Relaxed structures from a DFT study of an adlayer of acac on Si-terminated MnP-type RhSi(011) (axes b < a < c)

They can include metastable forms and reference structures, such as a clean host or a free molecule. Learned potentials proposed many of the starting structures, and made any amorphous part.

A slab (C25H35O10Rh48Si48), relaxed in rev-vdW-DF2 with the first 48 atoms held:
166
Lattice="13.2151 0 0 -5.5688 11.9845 0 0 0 27.5" pbc="T T F"
Si 12.645 1.027 6
Si 5.431 1.414 6
Si 7.949 4.023 6
Si 0.735 4.41 6
Si 3.253 7.019 6
Si 9.255 7.406 6
Si -1.443 10.016 6
Si 4.559 10.403 6
Rh 10.353 0.718 6.726
Rh 1.421 2.201 6.726
Rh 5.657 3.714 6.726
Rh 9.94 5.197 6.726
Rh 0.961 6.71 6.726
Rh 5.244 8.194 6.726
Rh -3.735 9.707 6.726
Rh 0.548 11.19 6.726
Rh 3.475 0.243 6.992
Rh 7.711 1.756 6.992
Rh -1.221 3.239 6.992
Rh 3.015 4.752 6.992
Rh 7.298 6.235 6.992
Rh -1.681 7.748 6.992
Rh 2.602 9.231 6.992
Rh 6.838 10.744 6.992
Si 3.701 2.543 7.718
Si 9.702 2.93 7.718
Si -0.995 5.539 7.718
Si 5.006 5.926 7.718
Si 7.524 8.535 7.718
Si 0.31 8.922 7.718
Si 2.828 11.531 7.718
Si -4.386 11.918 7.718
Si 0.161 2.173 8.795
Si 6.162 2.559 8.795
Si 8.68 5.169 8.795
Si 1.466 5.556 8.795
Si 3.984 8.165 8.795
Si -3.23 8.552 8.795
Si -0.712 11.161 8.795
Si 5.289 11.548 8.795
Rh 6.848 0.35 9.521
Rh 11.084 1.863 9.521
Rh 2.152 3.346 9.521
Rh 6.388 4.859 9.521
Rh -2.544 6.343 9.521
Rh 1.692 7.856 9.521
Rh 5.975 9.339 9.521
Rh -3.004 10.852 9.521
Rh 4.246 1.401 9.7
Rh 8.437 2.932 9.741
Rh -0.464 4.395 9.723
Rh 3.732 5.919 9.706
Rh 8.066 7.396 9.701
Rh -0.965 8.912 9.712
Rh 3.371 10.39 9.705
Rh 7.552 11.901 9.721
Si 1.953 1.078 10.402
Si 5.767 7.079 10.427
Si 1.075 10.07 10.421
Si 9.111 0.716 10.503
Si 4.421 3.713 10.471
Si 10.44 4.084 10.518
Si -0.29 6.709 10.49
Si 8.239 9.692 10.517
Si 5.661 0.435 11.697
Si 11.624 0.795 11.722
Si 0.951 3.453 11.707
Si 6.997 3.786 11.704
Si 9.492 6.447 11.714
Si 2.264 6.788 11.707
Si 4.782 9.423 11.714
Si -2.445 9.766 11.717
Rh 3.316 0.155 12.136
Rh 7.141 6.168 12.132
Rh 2.443 9.153 12.143
Rh -1.382 3.163 12.215
Rh 3.029 4.558 12.218
Rh 0.681 1.155 12.318
Rh 7.721 1.557 12.257
Rh -1.661 7.561 12.27
Rh 6.832 10.553 12.275
Rh 5.022 2.62 12.44
Rh 4.504 7.119 12.378
Rh -0.192 10.121 12.359
Rh 9.233 4.153 12.537
Rh 0.33 5.635 12.467
Rh 8.822 8.627 12.531
Rh 4.118 11.603 12.492
Si 2.739 2.267 13.16
Si 5.248 4.973 13.172
Si 0.559 7.999 13.229
Si 6.526 8.23 13.231
Si -4.154 11.006 13.198
Si 1.819 11.251 13.192
Si 9.91 1.969 13.295
Si -1.919 5.308 13.278
H 6.472 11.115 14.649
O 8.551 4.65 14.671
H 4.619 0.341 14.868
O 2.525 2.236 14.909
O 5.45 4.863 14.917
H 4.414 9.887 14.857
O 1.503 10.966 14.892
O -4.09 11.482 14.923
O 10.038 1.963 15.023
H 1.514 4.538 15.013
O -1.888 5.133 14.989
O 0.926 7.919 14.964
O 6.164 7.967 14.952
H -2.747 7.593 15.086
C 4.929 7.895 15.446
C 0.454 0.096 15.504
C 1.348 2.465 15.476
C 0.414 10.911 15.641
C 4.253 9.201 15.705
C 6.892 11.27 15.693
C 5.201 0.184 15.799
C 0.42 1.474 15.777
C 1.056 3.892 15.786
H -0.021 4.072 15.821
C 8.229 4.292 15.815
H 5.865 1.056 15.905
C 4.746 5.384 15.889
H 3.176 9.09 15.867
C 9.1 1.909 15.978
C 4.366 6.728 15.979
C -2.089 5.855 16.093
C -2.504 7.157 16.062
C 0.576 8.432 16.106
H 7.118 10.258 16.053
H 3.513 11.765 16.09
H -0.506 1.83 16.232
C 8.27 2.936 16.329
H 7.503 6.268 16.259
C 0.08 9.743 16.31
H -3.323 9.79 16.268
H 6.131 11.763 16.303
H 3.803 3.551 16.424
H 4.485 0.126 16.63
H 8.53 8.74 16.642
H 4.707 9.665 16.6
H 3.527 6.915 16.655
C 9.114 0.639 16.773
H 1.503 4.167 16.757
C 7.812 5.365 16.8
C 4.319 4.389 16.92
H 0.962 6.507 16.954
C -3.723 9.11 17.034
H 11.013 4.006 17.14
H 7.677 2.762 17.231
C -2.789 7.946 17.248
H -0.572 9.854 17.181
C -1.895 5.043 17.343
C 0.724 7.525 17.285
H 10.046 0.574 17.357
H 5.21 3.956 17.402
H 8.671 5.615 17.441
H 8.266 0.582 17.468
H 7.015 5.02 17.47
H -0.838 5.031 17.648
H 3.685 4.835 17.697
H -0.204 7.52 17.885
H 1.528 7.895 17.945
H -3.882 9.652 17.974
H -2.45 5.467 18.186
O -2.322 7.712 18.377

A slab (C40H56O16Rh48Si48), relaxed in rev-vdW-DF2 with the first 48 atoms held:
208
Lattice="13.2151 0 0 -5.5688 11.9845 0 0 0 27.5" pbc="T T F"
Si 12.645 1.027 6
Si 5.431 1.414 6
Si 7.949 4.023 6
Si 0.735 4.41 6
Si 3.253 7.019 6
Si 9.255 7.406 6
Si -1.443 10.016 6
Si 4.559 10.403 6
Rh 10.353 0.718 6.726
Rh 1.421 2.201 6.726
Rh 5.657 3.714 6.726
Rh 9.94 5.197 6.726
Rh 0.961 6.71 6.726
Rh 5.244 8.194 6.726
Rh -3.735 9.707 6.726
Rh 0.548 11.19 6.726
Rh 3.475 0.243 6.992
Rh 7.711 1.756 6.992
Rh -1.221 3.239 6.992
Rh 3.015 4.752 6.992
Rh 7.298 6.235 6.992
Rh -1.681 7.748 6.992
Rh 2.602 9.231 6.992
Rh 6.838 10.744 6.992
Si 3.701 2.543 7.718
Si 9.702 2.93 7.718
Si -0.995 5.539 7.718
Si 5.006 5.926 7.718
Si 7.524 8.535 7.718
Si 0.31 8.922 7.718
Si 2.828 11.531 7.718
Si -4.386 11.918 7.718
Si 0.161 2.173 8.795
Si 6.162 2.559 8.795
Si 8.68 5.169 8.795
Si 1.466 5.556 8.795
Si 3.984 8.165 8.795
Si -3.23 8.552 8.795
Si -0.712 11.161 8.795
Si 5.289 11.548 8.795
Rh 6.848 0.35 9.521
Rh 11.084 1.863 9.521
Rh 2.152 3.346 9.521
Rh 6.388 4.859 9.521
Rh -2.544 6.343 9.521
Rh 1.692 7.856 9.521
Rh 5.975 9.339 9.521
Rh -3.004 10.852 9.521
Rh 4.238 1.395 9.721
Rh 8.432 2.929 9.717
Rh -0.443 4.415 9.746
Rh 3.74 5.918 9.741
Rh 8.056 7.389 9.723
Rh -0.954 8.935 9.714
Rh 3.355 10.381 9.741
Rh 7.564 11.916 9.725
Si 10.463 4.073 10.44
Si 9.112 0.714 10.483
Si 1.945 1.079 10.477
Si 4.428 3.704 10.499
Si -0.258 6.744 10.474
Si 5.755 7.072 10.489
Si 8.242 9.703 10.493
Si 1.055 10.073 10.517
Si 5.64 0.435 11.689
Si 11.653 0.781 11.677
Si 0.951 3.37 11.675
Si 6.936 3.798 11.659
Si 9.466 6.46 11.681
Si 2.27 6.746 11.661
Si 4.763 9.409 11.715
Si -2.419 9.802 11.663
Rh -1.719 7.555 12.14
Rh 3.292 0.168 12.197
Rh 7.725 1.58 12.221
Rh -1.426 3.127 12.188
Rh 7.122 6.181 12.214
Rh 2.428 9.073 12.229
Rh 6.831 10.542 12.227
Rh 3.018 4.516 12.274
Rh 0.7 1.129 12.438
Rh 9.209 4.157 12.386
Rh 0.278 5.501 12.371
Rh 5.035 2.657 12.465
Rh 4.537 7.142 12.487
Rh 8.825 8.647 12.493
Rh -0.145 10.102 12.542
Rh 4.109 11.599 12.467
Si -1.987 5.313 13.169
Si 9.888 1.982 13.272
Si 5.223 4.951 13.301
Si 6.537 8.316 13.345
Si -4.185 10.958 13.295
Si 1.825 11.372 13.282
Si 2.668 2.319 13.492
Si 0.968 8.399 13.901
O 0.461 6.725 14.18
H 7.903 5.162 14.336
H 2.501 4.934 14.435
H -1.472 11.405 14.375
H 11.866 0.116 14.527
O 4.106 1.922 14.538
H 9.202 8.466 14.523
H 4.363 11.455 14.511
H -0.547 1.679 14.703
H -1.679 9.641 14.659
H 3.844 9.765 14.744
H 7.615 3.477 14.784
O -2.184 5.55 14.867
H 8.772 6.782 14.932
O 9.976 1.993 14.988
O 1.671 2.583 14.967
O 5.323 4.902 15.028
O -4.04 10.966 15.019
O 1.737 11.442 15.009
H 2.891 6.511 15.058
O 6.541 8.417 15.078
C 7.69 4.495 15.203
C 0.841 5.929 15.212
C -1.649 10.63 15.156
C 12.113 0.899 15.264
C 2.267 5.639 15.293
C 4.013 10.716 15.277
H 6.438 1.967 15.423
C 8.867 7.788 15.354
O 1.187 8.747 15.528
C 10.881 1.489 15.847
C 4.354 2.095 15.817
C 6.399 4.872 15.834
C -2.957 10.898 15.811
H 8.521 4.505 15.909
C 7.581 8.281 15.922
H -0.816 10.644 15.865
C 2.725 11.171 15.87
H 12.759 0.446 16.024
C -1.504 5.414 15.983
H 4.811 10.563 16.012
C -0.117 5.441 16.088
H -3.526 7.813 16.08
H 3.616 8.185 16.122
C 5.727 1.831 16.247
C 2.009 2.546 16.24
H 2.605 5.174 16.224
H 5.774 0.762 16.542
O -1.443 8.147 16.642
C 3.31 2.384 16.686
C 1.537 8.276 16.743
H -0.03 2.984 16.76
H 10.302 4.207 17.041
H 0.286 5.095 17.036
C 2.99 8.047 17.01
H 6.019 2.417 17.126
C 10.698 1.496 17.205
C 0.902 2.669 17.231
C -2.348 5.14 17.181
C 6.354 5.098 17.183
C -2.981 11.066 17.173
C 2.603 11.196 17.24
H 10.132 5.951 17.3
C 7.531 8.521 17.27
H 3.155 7.036 17.404
O 8.609 2.619 17.523
H -1.995 10.997 17.633
H 0.725 1.688 17.696
H 7.331 5.053 17.668
C -0.8 8.195 17.698
O 5.412 9.52 17.705
H 3.549 11.007 17.747
O 0.258 11.279 17.736
H 11.492 1.001 17.768
H 3.514 2.454 17.753
O 4.038 5.116 17.786
C 0.64 8.105 17.758
H 8.469 8.304 17.783
H 3.356 8.749 17.767
O -5.252 11.536 17.77
C 9.585 2.009 17.98
H 1.194 3.365 18.034
H -1.743 5.068 18.094
C 5.235 5.236 18.089
C 6.487 9.064 18.11
C 1.446 11.2 18.1
C -4.059 11.379 18.077
H 1.084 7.87 18.73
H -2.602 8.229 18.887
C -1.517 8.306 19.033
C 9.716 1.803 19.483
C 5.618 5.46 19.544
H -1.282 9.28 19.49
C -3.64 11.539 19.535
H 2.9 0.065 19.624
H 6.437 6.187 19.64
C 6.766 9.106 19.607
C 1.73 11.046 19.587
H 9.972 0.759 19.724
H -1.176 7.526 19.733
H 2.698 10.569 19.792
H 10.541 2.429 19.865
H 7.66 8.542 19.908
H 6.896 10.161 19.893
H 7.309 0.064 20.045
H 8.786 2.095 19.984
H 5.978 4.508 19.971
H -3.525 10.544 19.997
H 1.155 0.104 20.087
H 4.742 5.794 20.113
H 5.889 8.72 20.145
H 0.918 10.476 20.056

A slab (C40H56O16Rh48Si48), relaxed in rev-vdW-DF2 with the first 48 atoms held:
208
Lattice="13.2151 0 0 -5.5688 11.9845 0 0 0 27.5" pbc="T T F"
Si 12.645 1.027 6
Si 5.431 1.414 6
Si 7.949 4.023 6
Si 0.735 4.41 6
Si 3.253 7.019 6
Si 9.255 7.406 6
Si -1.443 10.016 6
Si 4.559 10.403 6
Rh 10.353 0.718 6.726
Rh 1.421 2.201 6.726
Rh 5.657 3.714 6.726
Rh 9.94 5.197 6.726
Rh 0.961 6.71 6.726
Rh 5.244 8.194 6.726
Rh -3.735 9.707 6.726
Rh 0.548 11.19 6.726
Rh 3.475 0.243 6.992
Rh 7.711 1.756 6.992
Rh -1.221 3.239 6.992
Rh 3.015 4.752 6.992
Rh 7.298 6.235 6.992
Rh -1.681 7.748 6.992
Rh 2.602 9.231 6.992
Rh 6.838 10.744 6.992
Si 3.701 2.543 7.718
Si 9.702 2.93 7.718
Si -0.995 5.539 7.718
Si 5.006 5.926 7.718
Si 7.524 8.535 7.718
Si 0.31 8.922 7.718
Si 2.828 11.531 7.718
Si -4.386 11.918 7.718
Si 0.161 2.173 8.795
Si 6.162 2.559 8.795
Si 8.68 5.169 8.795
Si 1.466 5.556 8.795
Si 3.984 8.165 8.795
Si -3.23 8.552 8.795
Si -0.712 11.161 8.795
Si 5.289 11.548 8.795
Rh 6.848 0.35 9.521
Rh 11.084 1.863 9.521
Rh 2.152 3.346 9.521
Rh 6.388 4.859 9.521
Rh -2.544 6.343 9.521
Rh 1.692 7.856 9.521
Rh 5.975 9.339 9.521
Rh -3.004 10.852 9.521
Rh 4.24 1.397 9.712
Rh 8.429 2.925 9.714
Rh -0.446 4.415 9.746
Rh 3.741 5.92 9.742
Rh 8.055 7.391 9.732
Rh -0.953 8.931 9.716
Rh 3.357 10.385 9.743
Rh 7.561 11.914 9.73
Si 1.953 1.079 10.45
Si 10.45 4.069 10.44
Si 9.108 0.721 10.494
Si 4.431 3.704 10.501
Si -0.26 6.748 10.478
Si 5.758 7.072 10.496
Si 8.239 9.705 10.498
Si 1.052 10.077 10.522
Si 0.939 3.389 11.65
Si -2.395 9.79 11.64
Si 5.631 0.441 11.682
Si 11.638 0.767 11.656
Si 6.933 3.8 11.679
Si 9.458 6.443 11.693
Si 2.271 6.756 11.658
Si 4.776 9.439 11.717
Rh -1.396 3.115 12.137
Rh -1.731 7.535 12.142
Rh 3.306 0.159 12.16
Rh 7.682 1.573 12.215
Rh 7.126 6.168 12.231
Rh 2.441 9.078 12.224
Rh 2.999 4.526 12.264
Rh 6.852 10.555 12.261
Rh 0.71 1.122 12.402
Rh 9.224 4.116 12.411
Rh 0.278 5.517 12.373
Rh 5.01 2.671 12.483
Rh 4.547 7.156 12.495
Rh 8.843 8.652 12.488
Rh 4.101 11.631 12.483
Rh -0.131 10.096 12.568
Si -1.995 5.304 13.186
Si 5.179 4.952 13.314
Si 6.561 8.324 13.335
Si -4.106 10.962 13.277
Si 1.823 11.377 13.287
Si 2.595 2.343 13.45
Si 9.607 2.02 13.572
Si 1.014 8.392 13.899
O 0.455 6.743 14.195
H -1.311 11.38 14.315
O 11.162 1.751 14.372
H 2.477 4.928 14.385
O 3.987 1.911 14.527
H 7.566 5.716 14.5
H -3.903 8.657 14.474
H 4.459 11.375 14.508
H -1.534 9.606 14.594
H 3.832 9.714 14.621
H 9.009 6.932 14.796
O 1.546 2.625 14.919
O -2.172 5.491 14.901
H 6.748 11.442 14.855
H 7.686 4.049 15.032
H 2.904 6.495 15.004
O -3.857 10.949 15.016
O 1.798 11.446 15.037
H 0.197 0.795 15.098
O 5.143 4.917 15.079
O 6.644 8.383 15.078
C -1.473 10.596 15.092
O 8.845 2.276 15.234
C 0.853 5.942 15.213
C 4.053 10.611 15.226
C 2.272 5.633 15.256
C 9.031 7.916 15.269
C 7.494 5.069 15.4
C 11.403 1.185 15.539
H 6.285 2.224 15.459
O 1.252 8.742 15.533
C 12.552 0.291 15.555
C 4.196 2.1 15.807
H -0.623 10.593 15.779
C -2.761 10.881 15.78
C 7.725 8.31 15.875
C 2.793 11.097 15.853
C 6.124 5.139 15.956
C -1.471 5.404 16.014
H -3.357 7.957 15.989
H 4.835 10.363 15.953
H 8.267 5.344 16.123
C -0.09 5.458 16.111
H 3.69 8.141 16.073
C 1.847 2.531 16.195
H 2.622 5.15 16.175
C 5.582 1.947 16.257
C 9.333 2.042 16.427
H 5.762 0.884 16.509
H 7.243 11.864 16.535
C 10.561 1.419 16.617
C 3.136 2.341 16.663
H -0.198 2.957 16.704
O -1.36 8.185 16.718
C 1.623 8.275 16.739
C 3.078 7.999 16.969
H 10.348 4.229 17.129
H 0.33 5.135 17.061
C -2.696 11.081 17.142
H 5.745 2.541 17.164
C 0.728 2.625 17.179
C -2.301 5.166 17.233
C 7.699 8.541 17.226
C 2.724 11.108 17.229
C 5.966 5.364 17.308
H 10.19 5.988 17.348
H 3.199 6.97 17.324
H 8.018 3.411 17.436
H -1.67 11.022 17.502
H 10.85 1.061 17.605
H 0.568 1.635 17.634
C 8.492 2.434 17.598
H 7.685 1.701 17.735
H 3.322 2.397 17.733
H 8.66 8.378 17.719
H 3.483 8.661 17.744
O 5.565 9.49 17.708
H 3.674 10.857 17.705
H 6.904 5.627 17.802
C 0.751 8.133 17.781
C -0.69 8.231 17.758
O 0.426 11.423 17.826
O 3.696 4.879 17.901
H 1.012 3.31 17.993
H -1.682 5.113 18.139
C 6.65 9.031 18.092
C 1.613 11.221 18.137
O -4.868 11.479 18.114
C 4.833 5.285 18.198
C -3.627 11.426 18.186
H 9.097 2.456 18.514
H 1.214 7.89 18.742
H -2.461 8.347 18.987
C -1.371 8.34 19.111
C -2.982 11.75 19.532
H -1.901 11.929 19.462
C 5.083 5.754 19.624
C 6.966 9.025 19.579
H -1.057 9.271 19.609
C 1.975 11.034 19.603
H 4.858 6.833 19.672
H -1.075 7.506 19.767
H 2.444 10.049 19.76
H 7.519 9.952 19.802
H 6.124 5.62 19.948
H 7.59 8.17 19.876
H 2.717 11.786 19.917
H 2.083 0.641 19.966
H 6.033 9.033 20.156
H -3.155 10.906 20.221
H 1.077 11.12 20.226
H 4.401 5.234 20.307

A slab (C40H56O16Rh48Si48), relaxed in rev-vdW-DF2 with the first 48 atoms held:
208
Lattice="13.2151 0 0 -5.5688 11.9845 0 0 0 27.5" pbc="T T F"
Si 12.645 1.027 6
Si 5.431 1.414 6
Si 7.949 4.023 6
Si 0.735 4.41 6
Si 3.253 7.019 6
Si 9.255 7.406 6
Si -1.443 10.016 6
Si 4.559 10.403 6
Rh 10.353 0.718 6.726
Rh 1.421 2.201 6.726
Rh 5.657 3.714 6.726
Rh 9.94 5.197 6.726
Rh 0.961 6.71 6.726
Rh 5.244 8.194 6.726
Rh -3.735 9.707 6.726
Rh 0.548 11.19 6.726
Rh 3.475 0.243 6.992
Rh 7.711 1.756 6.992
Rh -1.221 3.239 6.992
Rh 3.015 4.752 6.992
Rh 7.298 6.235 6.992
Rh -1.681 7.748 6.992
Rh 2.602 9.231 6.992
Rh 6.838 10.744 6.992
Si 3.701 2.543 7.718
Si 9.702 2.93 7.718
Si -0.995 5.539 7.718
Si 5.006 5.926 7.718
Si 7.524 8.535 7.718
Si 0.31 8.922 7.718
Si 2.828 11.531 7.718
Si -4.386 11.918 7.718
Si 0.161 2.173 8.795
Si 6.162 2.559 8.795
Si 8.68 5.169 8.795
Si 1.466 5.556 8.795
Si 3.984 8.165 8.795
Si -3.23 8.552 8.795
Si -0.712 11.161 8.795
Si 5.289 11.548 8.795
Rh 6.848 0.35 9.521
Rh 11.084 1.863 9.521
Rh 2.152 3.346 9.521
Rh 6.388 4.859 9.521
Rh -2.544 6.343 9.521
Rh 1.692 7.856 9.521
Rh 5.975 9.339 9.521
Rh -3.004 10.852 9.521
Rh 4.238 1.395 9.721
Rh 8.432 2.928 9.717
Rh -0.443 4.414 9.746
Rh 3.74 5.918 9.741
Rh 8.056 7.389 9.723
Rh -0.954 8.935 9.714
Rh 3.355 10.38 9.741
Rh 7.564 11.916 9.725
Si 10.463 4.073 10.44
Si 9.112 0.714 10.483
Si 1.945 1.079 10.477
Si 4.428 3.704 10.498
Si -0.258 6.744 10.474
Si 5.755 7.072 10.489
Si 8.242 9.703 10.493
Si 1.056 10.073 10.518
Si 5.64 0.434 11.689
Si 11.654 0.78 11.677
Si 0.952 3.37 11.675
Si 6.936 3.797 11.659
Si 9.466 6.459 11.681
Si 2.27 6.745 11.661
Si 4.763 9.409 11.715
Si -2.419 9.802 11.663
Rh -1.719 7.554 12.14
Rh 3.292 0.168 12.197
Rh 7.725 1.58 12.221
Rh -1.426 3.126 12.188
Rh 7.122 6.181 12.214
Rh 2.428 9.073 12.23
Rh 6.831 10.541 12.227
Rh 3.018 4.516 12.273
Rh 0.7 1.128 12.438
Rh 9.21 4.156 12.385
Rh 0.278 5.501 12.371
Rh 5.035 2.656 12.464
Rh 4.537 7.141 12.487
Rh 8.825 8.647 12.493
Rh -0.145 10.102 12.542
Rh 4.109 11.599 12.467
Si -1.987 5.312 13.168
Si 9.889 1.981 13.272
Si 5.223 4.951 13.301
Si 6.537 8.316 13.345
Si -4.185 10.957 13.294
Si 1.825 11.371 13.282
Si 2.668 2.318 13.492
Si 0.969 8.398 13.902
O 0.461 6.724 14.18
H 7.902 5.167 14.338
H 2.502 4.935 14.433
H -1.472 11.404 14.376
H 11.867 0.115 14.528
O 4.107 1.922 14.538
H 9.202 8.467 14.521
H 4.364 11.453 14.511
H -0.546 1.677 14.704
H -1.679 9.639 14.658
H 3.845 9.763 14.745
H 7.617 3.48 14.78
O -2.185 5.548 14.867
H 8.774 6.782 14.929
O 9.977 1.993 14.988
O 1.672 2.583 14.967
O 5.323 4.9 15.027
O -4.04 10.965 15.019
O 1.738 11.441 15.01
H 2.892 6.51 15.061
O 6.542 8.415 15.077
C 7.69 4.497 15.202
C 0.841 5.928 15.212
C -1.649 10.628 15.156
C 12.114 0.897 15.265
C 2.267 5.637 15.293
C 4.014 10.714 15.278
H 6.439 1.966 15.422
C 8.869 7.787 15.352
O 1.188 8.746 15.53
C 10.882 1.487 15.847
C 4.355 2.092 15.816
C 6.399 4.871 15.833
C -2.957 10.895 15.811
H 8.521 4.506 15.908
C 7.582 8.278 15.921
H -0.816 10.641 15.865
C 2.725 11.168 15.87
H 12.759 0.444 16.025
C -1.504 5.411 15.982
H 4.811 10.562 16.013
C -0.117 5.438 16.087
H -3.524 7.813 16.077
H 3.617 8.184 16.127
C 5.728 1.829 16.246
C 2.009 2.542 16.24
H 2.605 5.169 16.222
H 5.777 0.761 16.541
O -1.444 8.145 16.641
C 3.31 2.378 16.686
C 1.536 8.274 16.745
H -0.03 2.981 16.759
H 10.301 4.203 17.038
H 0.286 5.092 17.035
C 2.989 8.043 17.013
H 6.019 2.416 17.125
C 10.697 1.492 17.205
C 0.903 2.666 17.231
C -2.347 5.136 17.18
C 6.354 5.096 17.183
C -2.981 11.061 17.173
C 2.603 11.191 17.24
H 10.133 5.947 17.301
C 7.532 8.517 17.269
H 3.153 7.031 17.405
O 8.609 2.616 17.522
H -1.995 10.991 17.633
H 0.725 1.686 17.697
H 7.33 5.053 17.667
C -0.802 8.192 17.698
O 5.411 9.511 17.703
H 3.549 11 17.747
O 0.258 11.279 17.738
H 11.49 0.997 17.768
H 3.513 2.444 17.753
O 4.038 5.109 17.785
C 0.638 8.102 17.759
H 8.471 8.3 17.782
H 3.354 8.743 17.774
O -5.252 11.532 17.771
C 9.583 2.005 17.98
H 1.194 3.363 18.032
H -1.743 5.061 18.093
C 5.234 5.231 18.089
C 6.488 9.059 18.11
C 1.446 11.194 18.1
C -4.059 11.374 18.078
H 1.081 7.865 18.73
H -2.605 8.23 18.885
C -1.52 8.299 19.032
C 9.711 1.793 19.482
C 5.616 5.456 19.543
H -1.279 9.269 19.497
C -3.639 11.534 19.535
H 2.9 0.062 19.623
H 6.424 6.195 19.64
C 6.767 9.106 19.606
C 1.73 11.034 19.586
H 9.967 0.749 19.721
H -1.185 7.513 19.727
H 2.697 10.551 19.789
H 10.535 2.418 19.868
H 7.664 8.549 19.908
H 6.891 10.162 19.889
H 7.314 0.049 20.049
H 8.78 2.083 19.983
H 5.992 4.509 19.967
H -3.522 10.54 19.997
H 1.156 0.098 20.088
H 4.737 5.775 20.115
H 5.891 8.714 20.144
H 0.917 10.464 20.054
